Relaxed structures from a DFT study of the ligand transfer O* + SiF4 → O-SiF3* + F*, which hands F to a top Al atom (originally bonded to 3 O) on bare α-Al2O3(0001)

They can include metastable forms and reference structures, such as a clean host or a free molecule. Learned potentials proposed many of the starting structures, and made any amorphous part.

A slab (Al56F4O84Si), relaxed in r2SCAN+rVV10 with the first 35 atoms held:
145
Lattice="12.5758 0 0 -6.2879 10.891 0 0 0 22.5" pbc="T T F"
Al 0.001 0 6
Al 8.085 1.556 6
Al 3.594 3.112 6
Al -0.897 4.668 6
Al 7.187 6.224 6
Al 2.696 7.78 6
Al -1.796 9.335 6
O 11.002 0.59 6.137
O 1.299 1.069 6.137
O 3.871 1.453 6.137
O 6.511 2.146 6.137
O 9.383 2.625 6.137
O -0.621 3.009 6.137
O 2.019 3.702 6.137
O 4.892 4.181 6.137
O 7.464 4.565 6.137
O -2.472 5.258 6.137
O 0.401 5.737 6.137
O 2.972 6.121 6.137
O 5.612 6.814 6.137
O -4.091 7.293 6.137
O -1.519 7.677 6.137
O 1.121 8.369 6.137
O 3.994 8.848 6.137
O 6.565 9.233 6.137
O -3.37 9.925 6.137
O -0.498 10.404 6.137
O 2.074 10.789 6.137
Al 5.391 1.038 7.002
Al 0.899 2.594 7.002
Al 8.984 4.149 7.002
Al 4.492 5.705 7.002
Al 0.001 7.261 7.002
Al -4.491 8.817 7.002
Al 3.594 10.373 7.002
Al 2.697 0.516 7.284
Al 10.782 2.075 7.285
Al 6.29 3.629 7.28
Al 1.795 5.187 7.279
Al -2.693 6.742 7.286
Al 5.392 8.3 7.281
Al 0.898 9.853 7.285
O 4.277 0.06 8.278
O 6.792 0.566 8.287
O 9.602 0.94 8.286
O -0.214 1.613 8.284
O 2.292 2.115 8.272
O 5.107 2.49 8.283
O 7.876 3.172 8.283
O 10.382 3.664 8.291
O 0.608 4.043 8.28
O 3.369 4.733 8.266
O 5.893 5.231 8.275
O 8.695 5.598 8.285
O -1.109 6.285 8.275
O 1.403 6.785 8.279
O 4.202 7.161 8.28
O 6.972 7.842 8.28
O -3.087 8.339 8.286
O -0.284 8.71 8.277
O 2.484 9.401 8.28
O 4.998 9.896 8.284
O -4.775 10.266 8.285
Al 8.092 1.557 9.164
Al 3.577 3.108 9.152
Al -0.897 4.669 9.173
Al 7.185 6.226 9.165
Al 2.688 7.786 9.177
Al -1.786 9.334 9.181
Al -6.281 10.888 9.182
Al 5.386 1.031 9.605
Al 0.892 2.585 9.588
Al 8.998 4.149 9.613
Al 4.475 5.73 9.562
Al 0.003 7.257 9.584
Al -4.479 8.813 9.588
Al 3.606 10.37 9.588
O 3.862 1.665 10.447
O 4.667 4.102 10.413
O 8.38 0.108 10.458
O 11.18 0.475 10.488
O 1.12 0.969 10.487
O 6.723 2.073 10.483
O 9.172 2.545 10.546
O -0.613 3.207 10.481
O 2.184 3.583 10.474
O 7.462 4.738 10.475
O -2.274 5.15 10.457
O 0.224 5.641 10.478
O 2.979 6.331 10.47
O 5.791 6.682 10.474
O 8.304 7.179 10.471
O -1.5 7.876 10.482
O 1.299 8.256 10.474
O 3.819 8.748 10.48
O 6.586 9.428 10.483
O -3.188 9.81 10.491
O -0.68 10.294 10.456
Al 6.184 3.656 11.301
Al 2.723 0.514 11.49
Al 10.783 2.078 11.501
Al 1.803 5.181 11.472
Al -2.682 6.727 11.466
Al 5.406 8.28 11.475
Al 0.896 9.852 11.463
Al 8.103 1.52 11.74
Al 3.585 3.088 11.734
Al -0.896 4.658 11.746
Al 7.216 6.185 11.75
Al 2.706 7.77 11.758
Al -1.781 9.353 11.773
Al -6.273 10.884 11.763
O 6.955 0.446 12.548
O 5.157 2.683 12.492
O 4.142 0.001 12.634
O 9.611 1.118 12.63
O -0.39 1.515 12.636
O 2.486 1.999 12.635
O -2.01 3.558 12.623
O 0.63 4.244 12.617
O 3.219 4.622 12.603
O 6.089 5.049 12.582
O 8.727 5.755 12.587
O -1.293 6.175 12.634
O 1.583 6.663 12.621
O 4.232 7.336 12.619
O 6.804 7.71 12.62
O -2.906 8.218 12.619
O -0.264 8.912 12.625
O 2.307 9.299 12.616
O 5.188 9.764 12.629
O -4.749 10.461 12.628
Al 0.907 2.587 12.775
Al 4.523 5.68 12.782
Al 0.005 7.251 12.761
Al -4.484 8.798 12.768
Al 3.613 10.352 12.789
Al 5.427 1.066 13.02
O 7.772 2.965 13.085
Al 9.125 4.228 13.204
F 6.08 1.643 14.636
Si 7.379 2.802 14.692
F 8.772 4.057 14.918
F 6.44 3.848 15.399
F 8.232 1.821 15.58

A slab (Al56F4O84Si), relaxed in r2SCAN+rVV10 with the first 35 atoms held:
145
Lattice="12.5758 0 0 -6.2879 10.891 0 0 0 22.5" pbc="T T F"
Al 0.001 0 6
Al 8.085 1.556 6
Al 3.594 3.112 6
Al -0.897 4.668 6
Al 7.187 6.224 6
Al 2.696 7.78 6
Al -1.796 9.335 6
O 11.002 0.59 6.137
O 1.299 1.069 6.137
O 3.871 1.453 6.137
O 6.511 2.146 6.137
O 9.383 2.625 6.137
O -0.621 3.009 6.137
O 2.019 3.702 6.137
O 4.892 4.181 6.137
O 7.464 4.565 6.137
O -2.472 5.258 6.137
O 0.401 5.737 6.137
O 2.972 6.121 6.137
O 5.612 6.814 6.137
O -4.091 7.293 6.137
O -1.519 7.677 6.137
O 1.121 8.369 6.137
O 3.994 8.848 6.137
O 6.565 9.233 6.137
O -3.37 9.925 6.137
O -0.498 10.404 6.137
O 2.074 10.789 6.137
Al 5.391 1.038 7.002
Al 0.899 2.594 7.002
Al 8.984 4.149 7.002
Al 4.492 5.705 7.002
Al 0.001 7.261 7.002
Al -4.491 8.817 7.002
Al 3.594 10.373 7.002
Al 2.692 0.523 7.282
Al 10.778 2.072 7.286
Al 6.287 3.629 7.284
Al 1.8 5.186 7.285
Al -2.696 6.739 7.273
Al 5.39 8.3 7.287
Al 0.905 9.856 7.277
O 4.267 0.073 8.269
O 6.789 0.564 8.269
O 9.597 0.927 8.269
O -0.212 1.618 8.292
O 2.296 2.117 8.291
O 5.091 2.494 8.283
O 7.865 3.178 8.282
O 10.386 3.67 8.274
O 0.617 4.045 8.285
O 3.374 4.731 8.291
O 5.887 5.221 8.285
O 8.693 5.603 8.281
O -1.107 6.284 8.277
O 1.409 6.779 8.287
O 4.205 7.153 8.29
O 6.971 7.842 8.286
O -3.091 8.342 8.278
O -0.274 8.717 8.259
O 2.488 9.397 8.273
O 4.998 9.895 8.28
O -4.778 10.272 8.29
Al -1.781 9.356 9.12
Al 12.565 -0.001 9.192
Al 8.088 1.545 9.169
Al 3.585 3.116 9.19
Al -0.887 4.655 9.156
Al 7.168 6.213 9.172
Al 2.709 7.793 9.186
Al 5.386 1.061 9.583
Al 0.897 2.582 9.602
Al 8.963 4.111 9.604
Al 4.48 5.706 9.603
Al 0.054 7.26 9.58
Al -4.511 8.842 9.594
Al 3.602 10.373 9.589
O 9.205 2.494 10.433
O -2.295 5.144 10.428
O -1.49 7.91 10.384
O 1.324 8.267 10.447
O -0.686 10.321 10.429
O 8.372 0.1 10.461
O 11.177 0.473 10.49
O 1.121 0.957 10.504
O 3.869 1.655 10.493
O 6.679 2.043 10.456
O -0.62 3.218 10.483
O 2.173 3.592 10.504
O 4.702 4.091 10.498
O 7.498 4.812 10.503
O 0.173 5.651 10.51
O 2.961 6.325 10.507
O 5.791 6.695 10.484
O 8.304 7.18 10.452
O 3.818 8.752 10.485
O 6.566 9.443 10.474
O -3.185 9.787 10.494
Al -2.655 6.762 11.071
Al 0.917 9.863 11.435
Al 2.688 0.499 11.507
Al 10.753 2.086 11.494
Al 6.309 3.632 11.493
Al 1.754 5.206 11.517
Al 5.403 8.288 11.482
Al 8.085 1.586 11.743
Al -1.763 9.364 11.676
Al 3.579 3.114 11.774
Al -0.951 4.64 11.754
Al 7.223 6.2 11.791
Al 2.671 7.775 11.777
Al -6.272 10.868 11.783
O 7.707 3.121 12.537
O -2.899 8.098 12.549
O -0.264 8.919 12.493
O 6.958 0.454 12.587
O 9.594 1.14 12.619
O -0.399 1.519 12.63
O 2.454 1.996 12.643
O 5.102 2.692 12.633
O 10.479 3.595 12.593
O 3.171 4.646 12.644
O 6.081 5.123 12.645
O -1.383 6.261 12.62
O 4.208 7.353 12.629
O 6.834 7.744 12.594
O 2.292 9.31 12.625
O 5.173 9.769 12.644
O -2.185 10.824 12.634
O 0.567 4.269 12.652
O 1.492 6.707 12.665
O -4.743 10.398 12.661
Al 5.39 1.036 12.799
Al 0.88 2.607 12.8
Al 4.494 5.695 12.783
Al 3.597 10.375 12.777
O 8.787 5.809 12.861
Al -0.021 7.361 13.109
Al -4.496 8.775 13.121
Al 8.958 3.96 13.381
Si -2.655 6.797 13.741
F -1.195 7.651 14.49
F -3.847 7.871 14.609
F 8.777 3.609 14.989
F -2.517 5.793 14.967

A slab (Al56F4O84Si), relaxed in r2SCAN+rVV10 with the first 35 atoms held:
145
Lattice="12.5758 0 0 -6.2879 10.891 0 0 0 22.5" pbc="T T F"
Al 0.001 0 6
Al 8.085 1.556 6
Al 3.594 3.112 6
Al -0.897 4.668 6
Al 7.187 6.224 6
Al 2.696 7.78 6
Al -1.796 9.335 6
O 11.002 0.59 6.137
O 1.299 1.069 6.137
O 3.871 1.453 6.137
O 6.511 2.146 6.137
O 9.383 2.625 6.137
O -0.621 3.009 6.137
O 2.019 3.702 6.137
O 4.892 4.181 6.137
O 7.464 4.565 6.137
O -2.472 5.258 6.137
O 0.401 5.737 6.137
O 2.972 6.121 6.137
O 5.612 6.814 6.137
O -4.091 7.293 6.137
O -1.519 7.677 6.137
O 1.121 8.369 6.137
O 3.994 8.848 6.137
O 6.565 9.233 6.137
O -3.37 9.925 6.137
O -0.498 10.404 6.137
O 2.074 10.789 6.137
Al 5.391 1.038 7.002
Al 0.899 2.594 7.002
Al 8.984 4.149 7.002
Al 4.492 5.705 7.002
Al 0.001 7.261 7.002
Al -4.491 8.817 7.002
Al 3.594 10.373 7.002
Al 2.701 0.52 7.282
Al 10.778 2.078 7.273
Al 6.288 3.633 7.286
Al 1.799 5.186 7.287
Al -2.694 6.745 7.284
Al 5.389 8.292 7.277
Al 0.897 9.852 7.285
O 4.28 0.066 8.291
O 6.789 0.556 8.284
O 9.589 0.93 8.277
O -0.212 1.619 8.278
O 2.303 2.115 8.29
O 5.101 2.487 8.292
O 7.867 3.174 8.274
O 10.388 3.674 8.281
O 0.612 4.046 8.286
O 3.377 4.728 8.279
O 5.887 5.23 8.269
O 8.702 5.604 8.282
O -1.116 6.295 8.285
O 1.398 6.786 8.29
O 4.2 7.151 8.273
O 6.976 7.842 8.269
O -3.08 8.348 8.283
O -0.284 8.717 8.291
O 2.472 9.394 8.287
O 4.992 9.883 8.259
O -4.764 10.272 8.269
Al 6.299 10.869 9.119
Al 8.069 1.554 9.156
Al 3.599 3.123 9.192
Al -0.896 4.69 9.172
Al 7.176 6.227 9.169
Al 2.701 7.761 9.186
Al -1.787 9.341 9.19
Al 5.381 1.045 9.602
Al 0.932 2.599 9.594
Al 8.961 4.187 9.604
Al 4.489 5.699 9.589
Al 0.008 7.271 9.603
Al -4.467 8.809 9.583
Al 3.566 10.328 9.58
O 11.189 0.449 10.384
O 9.197 2.528 10.427
O 7.44 4.786 10.433
O 3.803 8.724 10.447
O 6.588 9.438 10.429
O 8.401 0.138 10.51
O 1.087 0.978 10.494
O 3.863 1.664 10.505
O 6.691 2.041 10.482
O -0.627 3.223 10.452
O 2.202 3.597 10.474
O 4.704 4.088 10.49
O -2.276 5.105 10.504
O 0.209 5.641 10.485
O 2.977 6.322 10.485
O 5.783 6.705 10.46
O 8.312 7.198 10.456
O -1.501 7.887 10.498
O 1.303 8.278 10.507
O -3.195 9.826 10.493
O -0.669 10.326 10.503
Al 10.779 2.031 11.07
Al 5.39 8.279 11.435
Al 2.683 0.536 11.507
Al 6.312 3.649 11.492
Al 1.782 5.181 11.482
Al -2.704 6.724 11.494
Al 0.937 9.882 11.517
Al 7.213 6.21 11.743
Al 6.297 10.849 11.676
Al 8.088 1.617 11.753
Al 3.567 3.111 11.784
Al -0.937 4.648 11.792
Al 2.704 7.804 11.777
Al -1.787 9.348 11.774
O -0.519 1.575 12.549
O 8.731 5.769 12.539
O 5.162 9.774 12.492
O 9.707 1.181 12.62
O 5.111 2.701 12.632
O 7.755 3.131 12.591
O 0.596 4.214 12.594
O 3.18 4.64 12.644
O 6.072 5.126 12.618
O -1.298 6.176 12.645
O 1.57 6.683 12.629
O 4.223 7.364 12.625
O 6.796 7.752 12.587
O -2.913 8.24 12.633
O -0.256 8.936 12.644
O -4.804 10.485 12.634
O -2.191 10.882 12.643
O 7.008 0.488 12.652
O 2.395 2.022 12.661
O 2.368 9.359 12.664
Al 5.412 1.049 12.802
Al 4.493 5.702 12.779
Al -0.009 7.265 12.781
Al -4.492 8.818 12.798
O 10.519 3.49 12.862
Al 0.866 2.619 13.122
Al 3.691 10.343 13.109
Al 8.83 4.265 13.381
Si 10.808 2.014 13.741
F 10.819 0.323 14.49
F -0.239 2.509 14.609
F 9.873 2.396 14.97
F 8.611 4.587 14.99

A slab (Al56F4O84Si), relaxed in r2SCAN+rVV10 with the first 35 atoms held:
145
Lattice="12.5758 0 0 -6.2879 10.891 0 0 0 22.5" pbc="T T F"
Al 0.001 0 6
Al 8.085 1.556 6
Al 3.594 3.112 6
Al -0.897 4.668 6
Al 7.187 6.224 6
Al 2.696 7.78 6
Al -1.796 9.335 6
O 11.002 0.59 6.137
O 1.299 1.069 6.137
O 3.871 1.453 6.137
O 6.511 2.146 6.137
O 9.383 2.625 6.137
O -0.621 3.009 6.137
O 2.019 3.702 6.137
O 4.892 4.181 6.137
O 7.464 4.565 6.137
O -2.472 5.258 6.137
O 0.401 5.737 6.137
O 2.972 6.121 6.137
O 5.612 6.814 6.137
O -4.091 7.293 6.137
O -1.519 7.677 6.137
O 1.121 8.369 6.137
O 3.994 8.848 6.137
O 6.565 9.233 6.137
O -3.37 9.925 6.137
O -0.498 10.404 6.137
O 2.074 10.789 6.137
Al 5.391 1.038 7.002
Al 0.899 2.594 7.002
Al 8.984 4.149 7.002
Al 4.492 5.705 7.002
Al 0.001 7.261 7.002
Al -4.491 8.817 7.002
Al 3.594 10.373 7.002
Al 2.694 0.514 7.282
Al 10.782 2.074 7.284
Al 6.293 3.631 7.272
Al 1.793 5.191 7.277
Al -2.691 6.742 7.286
Al 5.39 8.301 7.285
Al 0.898 9.853 7.287
O 4.274 0.061 8.29
O 6.792 0.56 8.286
O 9.604 0.932 8.285
O -0.212 1.606 8.283
O 2.296 2.103 8.269
O 5.102 2.487 8.278
O 7.87 3.171 8.281
O 10.385 3.666 8.282
O 0.61 4.041 8.269
O 3.369 4.739 8.259
O 5.893 5.235 8.277
O 8.698 5.604 8.274
O -1.108 6.291 8.269
O 1.399 6.791 8.273
O 4.206 7.166 8.287
O 6.969 7.846 8.285
O -3.09 8.343 8.292
O -0.288 8.715 8.28
O 2.484 9.4 8.29
O 4.997 9.891 8.291
O -4.777 10.265 8.291
Al 3.569 3.114 9.12
Al 8.104 1.545 9.172
Al -0.889 4.676 9.169
Al 7.193 6.239 9.156
Al 2.678 7.784 9.186
Al -1.788 9.326 9.192
Al 6.29 10.881 9.19
Al 5.379 1.007 9.593
Al 0.881 2.578 9.583
Al 9.027 4.15 9.604
Al 4.467 5.751 9.58
Al -0.003 7.268 9.589
Al -4.479 8.821 9.602
Al 3.599 10.362 9.603
O 2.186 3.58 10.429
O 4.676 4.09 10.384
O 7.473 4.775 10.428
O -2.269 5.168 10.433
O 2.96 6.348 10.447
O 8.375 0.112 10.485
O 11.175 0.47 10.498
O 1.125 0.967 10.493
O 3.898 1.683 10.494
O 6.699 2.045 10.452
O 9.153 2.531 10.503
O -0.616 3.207 10.456
O 0.221 5.644 10.461
O 5.801 6.659 10.51
O 8.304 7.189 10.482
O -1.505 7.887 10.49
O 1.292 8.265 10.485
O 3.823 8.737 10.507
O 6.584 9.42 10.504
O -3.185 9.827 10.504
O -0.68 10.299 10.474
Al 6.252 3.654 11.071
Al 1.781 5.197 11.435
Al 2.717 0.522 11.507
Al 10.769 2.092 11.494
Al -2.69 6.713 11.493
Al 5.396 8.252 11.516
Al 0.902 9.87 11.482
Al 3.553 3.126 11.676
Al -0.923 4.652 11.743
Al 8.088 1.599 11.791
Al 7.238 6.192 11.754
Al 2.713 7.761 11.777
Al -1.783 9.36 11.784
Al -6.281 10.878 11.774
O 5.217 2.775 12.549
O 10.512 3.558 12.537
O 3.19 4.647 12.493
O 6.945 0.49 12.594
O 9.592 1.149 12.645
O -0.39 1.516 12.633
O 2.5 2.031 12.634
O 0.621 4.243 12.587
O 6.051 5.008 12.62
O 8.716 5.722 12.592
O -1.291 6.182 12.619
O 1.572 6.665 12.625
O -2.911 8.229 12.631
O -0.266 8.93 12.644
O 2.309 9.303 12.629
O 5.172 9.758 12.644
O -4.75 10.462 12.643
O 4.148 0.029 12.661
O 4.227 7.273 12.665
O 6.8 7.691 12.652
Al 0.901 2.594 12.798
Al -0.003 7.262 12.777
Al -4.493 8.794 12.8
Al 3.602 10.38 12.782
O 7.645 3.15 12.861
Al 5.43 1.054 13.122
Al 4.417 5.636 13.109
Al 9.161 4.223 13.381
Si 6.222 3.638 13.741
F 4.754 4.473 14.49
F 5.887 2.068 14.609
F 9.557 4.247 14.988
F 7.024 4.258 14.967

A slab (Al56F4O84Si), relaxed in r2SCAN+rVV10 with the first 35 atoms held:
145
Lattice="12.5758 0 0 -6.2879 10.891 0 0 0 22.5" pbc="T T F"
Al 0.001 0 6
Al 8.085 1.556 6
Al 3.594 3.112 6
Al -0.897 4.668 6
Al 7.187 6.224 6
Al 2.696 7.78 6
Al -1.796 9.335 6
O 11.002 0.59 6.137
O 1.299 1.069 6.137
O 3.871 1.453 6.137
O 6.511 2.146 6.137
O 9.383 2.625 6.137
O -0.621 3.009 6.137
O 2.019 3.702 6.137
O 4.892 4.181 6.137
O 7.464 4.565 6.137
O -2.472 5.258 6.137
O 0.401 5.737 6.137
O 2.972 6.121 6.137
O 5.612 6.814 6.137
O -4.091 7.293 6.137
O -1.519 7.677 6.137
O 1.121 8.369 6.137
O 3.994 8.848 6.137
O 6.565 9.233 6.137
O -3.37 9.925 6.137
O -0.498 10.404 6.137
O 2.074 10.789 6.137
Al 5.391 1.038 7.002
Al 0.899 2.594 7.002
Al 8.984 4.149 7.002
Al 4.492 5.705 7.002
Al 0.001 7.261 7.002
Al -4.491 8.817 7.002
Al 3.594 10.373 7.002
Al 2.697 0.521 7.281
Al 10.779 2.074 7.285
Al 6.29 3.628 7.284
Al 1.799 5.187 7.285
Al -2.693 6.741 7.28
Al 5.388 8.299 7.279
Al 0.9 9.854 7.286
O 4.277 0.063 8.28
O 6.794 0.56 8.286
O 9.596 0.931 8.277
O -0.211 1.621 8.28
O 2.304 2.117 8.284
O 5.106 2.487 8.285
O 7.87 3.172 8.278
O 10.385 3.678 8.288
O 0.619 4.052 8.286
O 3.379 4.725 8.284
O 5.885 5.226 8.272
O 8.7 5.602 8.283
O -1.106 6.284 8.283
O 1.399 6.775 8.291
O 4.201 7.155 8.28
O 6.962 7.845 8.266
O -3.09 8.343 8.275
O -0.288 8.71 8.285
O 2.484 9.397 8.275
O 4.996 9.897 8.279
O -4.781 10.273 8.28
Al 12.569 0.007 9.177
Al 8.094 1.555 9.181
Al 3.6 3.109 9.182
Al -0.891 4.668 9.164
Al 7.17 6.22 9.152
Al 2.696 7.781 9.173
Al -1.797 9.338 9.165
Al 5.401 1.034 9.588
Al 0.911 2.59 9.588
Al 8.979 4.143 9.605
Al 4.485 5.697 9.588
Al 0.014 7.26 9.614
Al -4.509 8.841 9.562
Al 3.595 10.369 9.583
O 7.455 4.777 10.447
O 8.26 7.214 10.414
O 8.381 0.097 10.482
O 11.18 0.477 10.474
O 1.124 0.968 10.48
O 3.891 1.649 10.483
O 6.693 2.03 10.49
O 9.201 2.515 10.456
O -0.603 3.219 10.458
O 2.197 3.586 10.488
O 4.713 4.081 10.486
O -2.259 5.184 10.483
O 0.189 5.656 10.547
O 2.979 6.318 10.481
O 5.777 6.695 10.474
O -1.521 7.85 10.475
O 1.319 8.262 10.457
O 3.816 8.753 10.479
O 6.572 9.442 10.47
O -3.192 9.794 10.474
O -0.679 10.291 10.471
Al -2.799 6.768 11.301
Al 2.711 0.5 11.476
Al 10.777 2.073 11.463
Al 6.316 3.626 11.49
Al 1.8 5.19 11.501
Al 5.396 8.293 11.472
Al 0.91 9.838 11.466
Al -0.88 4.631 11.74
Al 7.178 6.2 11.734
Al 2.697 7.769 11.746
Al -1.767 9.297 11.749
Al 8.1 1.573 11.773
Al 3.608 3.105 11.763
Al -6.277 10.882 11.759
O -2.028 3.557 12.548
O 8.75 5.795 12.492
O 6.975 0.439 12.619
O 9.617 1.133 12.625
O -0.388 1.519 12.616
O 2.493 1.985 12.629
O 5.131 2.682 12.627
O 7.735 3.112 12.634
O 0.627 4.229 12.63
O 3.203 4.626 12.635
O 6.078 5.111 12.635
O 1.583 6.669 12.623
O 4.223 7.356 12.617
O 6.813 7.734 12.603
O -2.894 8.16 12.582
O -0.256 8.867 12.586
O 2.299 9.287 12.634
O 5.176 9.775 12.621
O -4.751 10.447 12.62
O -2.179 10.822 12.621
Al 5.396 1.019 12.768
Al 0.918 2.572 12.789
Al 4.5 5.699 12.774
Al -4.46 8.791 12.783
Al 3.598 10.362 12.76
Al 9.02 4.177 13.019
O -1.211 6.076 13.085
Al 0.142 7.34 13.204
F 9.672 4.755 14.636
Si -1.604 5.913 14.692
F -0.211 7.169 14.918
F -2.543 6.96 15.398
F -0.751 4.933 15.579

A slab (Al56F4O84Si), relaxed in r2SCAN+rVV10 with the first 35 atoms held:
145
Lattice="12.5758 0 0 -6.2879 10.891 0 0 0 22.5" pbc="T T F"
Al 0.001 0 6
Al 8.085 1.556 6
Al 3.594 3.112 6
Al -0.897 4.668 6
Al 7.187 6.224 6
Al 2.696 7.78 6
Al -1.796 9.335 6
O 11.002 0.59 6.137
O 1.299 1.069 6.137
O 3.871 1.453 6.137
O 6.511 2.146 6.137
O 9.383 2.625 6.137
O -0.621 3.009 6.137
O 2.019 3.702 6.137
O 4.892 4.181 6.137
O 7.464 4.565 6.137
O -2.472 5.258 6.137
O 0.401 5.737 6.137
O 2.972 6.121 6.137
O 5.612 6.814 6.137
O -4.091 7.293 6.137
O -1.519 7.677 6.137
O 1.121 8.369 6.137
O 3.994 8.848 6.137
O 6.565 9.233 6.137
O -3.37 9.925 6.137
O -0.498 10.404 6.137
O 2.074 10.789 6.137
Al 5.391 1.038 7.002
Al 0.899 2.594 7.002
Al 8.984 4.149 7.002
Al 4.492 5.705 7.002
Al 0.001 7.261 7.002
Al -4.491 8.817 7.002
Al 3.594 10.373 7.002
Al 2.701 0.52 7.282
Al 10.778 2.078 7.272
Al 6.288 3.633 7.286
Al 1.799 5.186 7.287
Al -2.694 6.745 7.284
Al 5.389 8.292 7.277
Al 0.897 9.852 7.285
O 4.28 0.066 8.291
O 6.789 0.556 8.285
O 9.589 0.93 8.277
O -0.212 1.619 8.278
O 2.303 2.115 8.29
O 5.101 2.487 8.292
O 7.867 3.174 8.274
O 10.388 3.674 8.281
O 0.612 4.046 8.286
O 3.377 4.728 8.28
O 5.887 5.229 8.269
O 8.702 5.604 8.282
O -1.116 6.295 8.285
O 1.398 6.786 8.29
O 4.2 7.151 8.273
O 6.976 7.842 8.269
O -3.08 8.348 8.284
O -0.283 8.717 8.291
O 2.472 9.394 8.287
O 4.992 9.883 8.259
O -4.764 10.272 8.269
Al 6.299 10.869 9.119
Al 8.069 1.554 9.156
Al 3.599 3.123 9.192
Al -0.897 4.69 9.172
Al 7.176 6.227 9.169
Al 2.701 7.761 9.186
Al -1.787 9.341 9.19
Al 5.381 1.045 9.602
Al 0.932 2.599 9.594
Al 8.961 4.187 9.604
Al 4.489 5.699 9.589
Al 0.008 7.271 9.603
Al -4.468 8.809 9.583
Al 3.566 10.328 9.58
O 11.189 0.449 10.384
O 9.197 2.528 10.428
O 7.44 4.786 10.433
O 3.804 8.724 10.447
O 6.587 9.438 10.429
O 8.401 0.138 10.51
O 1.087 0.978 10.494
O 3.863 1.663 10.504
O 6.691 2.041 10.482
O -0.627 3.223 10.452
O 2.201 3.597 10.474
O 4.704 4.088 10.49
O -2.275 5.105 10.503
O 0.209 5.641 10.485
O 2.977 6.322 10.485
O 5.783 6.704 10.46
O 8.312 7.198 10.456
O -1.501 7.887 10.498
O 1.303 8.278 10.507
O -3.195 9.825 10.493
O -0.669 10.326 10.504
Al 10.778 2.031 11.071
Al 5.39 8.278 11.435
Al 2.682 0.536 11.507
Al 6.313 3.649 11.493
Al 1.782 5.181 11.482
Al -2.704 6.724 11.494
Al 0.937 9.882 11.516
Al 7.213 6.21 11.743
Al 6.297 10.849 11.676
Al 8.088 1.617 11.754
Al 3.567 3.111 11.783
Al -0.936 4.648 11.791
Al 2.704 7.804 11.777
Al -1.787 9.348 11.774
O -0.519 1.575 12.549
O 8.731 5.769 12.537
O 5.162 9.774 12.493
O 9.707 1.18 12.62
O 5.11 2.699 12.631
O 7.755 3.131 12.592
O 0.596 4.213 12.594
O 3.181 4.64 12.644
O 6.073 5.125 12.619
O -1.298 6.176 12.645
O 1.57 6.683 12.629
O 4.223 7.363 12.625
O 6.796 7.752 12.587
O -2.913 8.24 12.633
O -0.256 8.935 12.644
O -4.804 10.485 12.634
O -2.192 10.882 12.644
O 7.008 0.487 12.652
O 2.394 2.022 12.661
O 2.368 9.359 12.665
Al 5.412 1.048 12.801
Al 4.493 5.702 12.779
Al -0.009 7.265 12.781
Al -4.492 8.818 12.798
O 10.519 3.49 12.861
Al 0.865 2.619 13.122
Al 3.691 10.342 13.109
Al 8.831 4.266 13.381
Si 10.807 2.014 13.741
F 10.818 0.324 14.49
F -0.24 2.508 14.609
F 9.871 2.397 14.968
F 8.612 4.596 14.988
